Relaxed structures from a DFT study of these cases:
- solid Ru(C5H3BrI)(C5H5) (C5H3BrI has SMILES Brc1c[cH-]cc1I); molecular crystal, 4 formula units per primitive cell, hypothetical packing copied from the Fe analogue
- gaseous Ru(C5H3BrI)(C5H5) (C5H3BrI has SMILES Brc1c[cH-]cc1I); 4 formula units per primitive cell, hypothetical packing copied from the Fe analogue

They can include metastable forms, forms that only their symmetry keeps from distorting, and reference structures, such as a clean host or a free molecule. Many lattices were held, and may come from another functional.

The crystal (Ru(C5H3BrI)(C5H5)), relaxed in rev-vdW-DF2 with the lattice free:
{"group": "P2_12_12_1", "cell": {"a": 9.86, "b": 10.12, "c": 10.682}, "sites": [["Br", "4a", 0.0576, 0.8305, 0.34], ["C", "4a", 0.0232, 0.6071, 0.1043], ["C", "4a", 0.0266, 0.2168, 0.4678], ["C", "4a", 0.0603, 0.9951, 0.4252], ["C", "4a", 0.0616, 0.4558, 0.7266], ["C", "4a", 0.1018, 0.5912, 0.7113], ["C", "4a", 0.1406, 0.1731, 0.5409], ["C", "4a", 0.1498, 0.3965, 0.8176], ["C", "4a", 0.1617, 0.0352, 0.5146], ["C", "4a", 0.2141, 0.6159, 0.7935], ["C", "4a", 0.2439, 0.4956, 0.8594], ["H", "4a", 0.0147, 0.8167, 0.034], ["H", "4a", 0.022, 0.9067, 0.8212], ["H", "4a", 0.056, 0.6627, 0.6479], ["H", "4a", 0.1085, 0.606, 0.1691], ["H", "4a", 0.1462, 0.2946, 0.8503], ["H", "4a", 0.1765, 0.5183, 0.429], ["H", "4a", 0.2013, 0.2335, 0.6039], ["H", "4a", 0.2327, 0.2906, 0.3038], ["I", "4a", 0.1779, 0.086, 0.0736], ["Ru", "4a", 0.0381, 0.5579, 0.9065]]}

A free molecule (1 Br, 10 C, 8 H, 1 I and 1 Ru atoms), relaxed in rev-vdW-DF2:
21
pbc="F F F"
H 1.172 -1.402 2.228
H 2.269 -1.906 -0.202
H -1.525 -1.452 1.957
H 0.247 -2.261 -1.977
H -2.099 -1.99 -0.638
H 0.252 1.388 -2.666
H 2.277 1.699 -0.871
H -2.103 1.608 -1.322
Br 1.585 2.351 2.214
I -2.214 2.323 1.985
C 0.626 -1.601 1.308
C 1.206 -1.858 0.022
C -0.8 -1.628 1.165
C 0.137 -2.044 -0.917
C -1.104 -1.902 -0.21
C 0.139 1.553 -1.596
C 1.212 1.706 -0.655
C -1.106 1.659 -0.891
C 0.626 1.903 0.641
C -0.81 1.876 0.5
Ru 0.013 -0.021 -0.074

A free molecule (1 Br, 10 C, 8 H, 1 I and 1 Ru atoms), relaxed in rev-vdW-DF2:
21
pbc="F F F"
H -1.389 1.596 2.138
H 1.304 1.854 1.971
H -1.999 -1.034 1.86
H 2.361 -0.616 1.586
H 0.319 -2.399 1.516
H -0.333 2.543 -1.603
H -2.39 0.757 -1.602
H 1.988 1.151 -1.869
Br -1.772 -2.384 -2.008
I 2.022 -2.21 -2.271
C -0.678 0.787 1.989
C 0.745 0.923 1.901
C -1.001 -0.603 1.844
C 1.305 -0.382 1.699
C 0.225 -1.326 1.665
C -0.242 1.461 -1.68
C -1.33 0.527 -1.669
C 0.986 0.733 -1.811
C -0.771 -0.79 -1.789
C 0.664 -0.668 -1.879
Ru -0.012 0.08 0.014
